Relaxed structures from a DFT study of the aqueous cleavage of the Si-O bond of SiF3-OSi(OH)F2 (a cluster model of SiO2) by HF; 3 further explicit waters

They can include metastable forms and fragments. Learned potentials proposed many of the starting structures.

The reactants' complex (6 F, 8 H, 5 O and 2 Si atoms, singlet), relaxed in B3LYP-D4 in a continuum of water:
21
pbc="F F F"
O -0.991 -0.291 1.919
Si 0.534 -0.724 2.042
F 0.64 -2.253 2.474
F 1.258 0.056 3.233
O 1.436 -0.458 0.733
Si 1.994 -0.546 -0.747
F 2.608 -1.981 -1.032
F 3.209 0.455 -0.932
F 0.952 -0.257 -1.897
F -0.314 -2.455 -0.483
O 0.797 2.253 -0.495
O -1.652 1.232 -0.092
O -2.07 -1.073 -1.463
H -1.304 0.322 1.182
H -1.057 -1.905 -0.881
H 0.941 2.813 -1.274
H 1.11 2.785 0.254
H -2.331 1.913 0.032
H -0.801 1.706 -0.299
H -2.957 -1.405 -1.25
H -2.001 -0.187 -1.024

The products' complex (6 F, 8 H, 5 O and 2 Si atoms, singlet), relaxed in B3LYP-D4 in a continuum of water:
21
pbc="F F F"
O -2.541 -1.435 1.151
Si -1.168 -1.305 1.969
F -1.53 -1.275 3.525
F -0.268 -2.62 1.818
O -0.33 -0.007 1.52
Si -1.319 0.349 -2.316
F -1.425 -1.18 -2.869
F -2.489 -0.037 -1.114
F -2.364 1.431 -2.938
F -0.181 0.727 -3.483
O 2.336 0.265 1.536
O 2.245 0.89 -0.983
O -0.228 0.772 -1.123
H -2.611 -0.992 0.273
H 2.845 -0.539 1.736
H 2.383 0.678 0.004
H 2.676 0.948 2.14
H 2.575 1.792 -1.149
H 0.659 0.062 1.626
H 1.197 0.875 -1.138
H -0.462 0.6 -0.184

An intermediate (6 F, 8 H, 5 O and 2 Si atoms, singlet), relaxed in B3LYP-D4 in a continuum of water:
21
pbc="F F F"
O 2.114 0.67 0.713
Si 1.649 -0.863 0.744
F 0.912 -1.207 2.131
F 2.968 -1.758 0.781
O 0.649 -1.301 -0.417
Si 0.399 -1.3 -2.056
F 0.439 0.107 -2.874
F 0.003 -2.682 -2.812
F 2.022 -1.556 -2.391
F -1.283 -1.028 -1.779
O -1.934 -0.466 2.247
O -1.905 0.748 0.021
O 0.155 2.361 -0.046
H 1.449 1.362 0.452
H -1.715 0.059 -0.677
H -1.037 -0.773 2.465
H -2.2 0.102 2.988
H -1.911 0.271 0.944
H -1.133 1.407 0.005
H 0.304 2.695 -0.947
H 0.055 3.152 0.51

An intermediate (6 F, 8 H, 5 O and 2 Si atoms, singlet), relaxed in B3LYP-D4 in a continuum of water:
21
pbc="F F F"
O -1.755 -0.081 1.757
Si -0.18 -0.229 2.14
F 0.031 -1.572 2.986
F 0.211 0.925 3.182
O 0.679 -0.141 0.835
Si 1.814 -0.791 -0.289
F 1.749 -2.31 0.418
F 2.705 -1.4 -1.578
F 3.162 -0.32 0.572
F 1.771 0.74 -1.126
O -0.29 2.174 -1.243
O -1.918 0.278 -0.941
O 0.269 -1.3 -1.356
H -2.455 -0.114 2.427
H 0.58 1.653 -1.171
H -1.05 1.471 -1.118
H -0.328 2.806 -0.502
H -2.753 0.242 -1.434
H -2.125 0.149 0.015
H 0.448 -1.412 -2.304
H -0.565 -0.767 -1.27

An intermediate (6 F, 8 H, 5 O and 2 Si atoms, singlet), relaxed in B3LYP-D4 in a continuum of water:
21
pbc="F F F"
O 0.538 1.914 1.481
Si 1.148 1.564 0.052
F 0.994 2.842 -0.892
F 2.721 1.329 0.126
O 0.431 0.335 -0.766
Si 0.543 -1.545 -0.325
F 1.274 -0.997 1.076
F 1.968 -1.611 -1.172
F 0.583 -3.136 0.13
F -0.4 -1.802 -1.669
O -0.731 0.822 -2.904
O -1.079 0.203 2.742
O -1.08 -1.329 0.6
H -0.046 1.294 1.996
H -0.054 0.549 -1.695
H -1.045 -0.028 -3.255
H -0.121 1.169 -3.578
H -1.938 0.57 3.011
H -0.712 -0.221 3.536
H -1.874 -1.153 0.069
H -1.121 -0.77 1.436
